Crystal record: Pb3BeN2O (P4/mmm)

Pb3BeN2O was modelled from Sr3BeN2O (P4/mmm; itself a constructed crystal) by replacing Sr by Pb.

The geometry is from r2SCAN (our DFT code, 500 eV cutoff) under symmetry constraints. Values from the hybrid HSE06 (our DFT code), PBEsol (our DFT code) and the machine-learned potential MACE-MPA-0 follow a separate relaxation.

Computing times, on virtual CPUs of a shared AMD EPYC server
Method | k-points | One run
r2SCAN (our DFT code) | 11×11×5 | 48 s on 1 CPU
r2SCAN (VASP) | 11×11×5 | not given
PBEsol (our DFT code) | 11×11×5 | 24 s on 1 CPU
TPSS (VASP) | 11×11×5 | not given
mTASK (VASP) | 11×11×5 | not given
HSE06 (our DFT code) | 10×10×5 | 40 s on 6 CPUs
MACE-MPA-0 | n/a | under 1 s on 1 CPU
One run is the wall time to compute the 7-atom cell from scratch, at fixed geometry with those k-points, plus any analysis of its bands, orbitals and charges, which differs between methods.

A machine-learned potential finds that this structure, once disturbed, distorts and gains at least 124 meV per atom. HSE06 tends to make a metal's bands too wide and its moments too large, so a GGA is often nearer to measurement. The density of states is a broadened average over interpolated bands, and can be 20% or more from the value at the Fermi level itself.

{"space_group": "P4/mmm (No. 123)", "abc_angstrom": [3.788, 3.788, 8.316], "angles": [90, 90, 90], "sites": [["Be", "1b", 0, 0, 0.5], ["N", "2g", 0, 0, 0.3146], ["O", "1c", 0.5, 0.5, 0], ["Pb", "1a", 0, 0, 0], ["Pb", "2h", 0.5, 0.5, 0.2941]]}

Property | r2SCAN | HSE06 | PBEsol | MACE-MPA-0
Formation energy (eV/atom) | −0.067 | 0.134 | −0.042 | −0.091
Volume per atom (Å³) | 17.04 | 16.95 | 16.60 | 17.34
Density of states at E_F (states/eV per atom) | 0.22 | 0.18 | 0.26 | n/a
Highest phonon at Γ (cm⁻¹) | 1180 | n/a | 1157 | 1205

It has no band gap in r2SCAN, and the states at the Fermi level are mainly N p and Pb p. It has none in HSE06 either. In VASP, r2SCAN gives a formation energy of −0.110 eV/atom.

At 0 K, r2SCAN finds it unstable, with imaginary vibration at the zone centre (down to 273i cm⁻¹).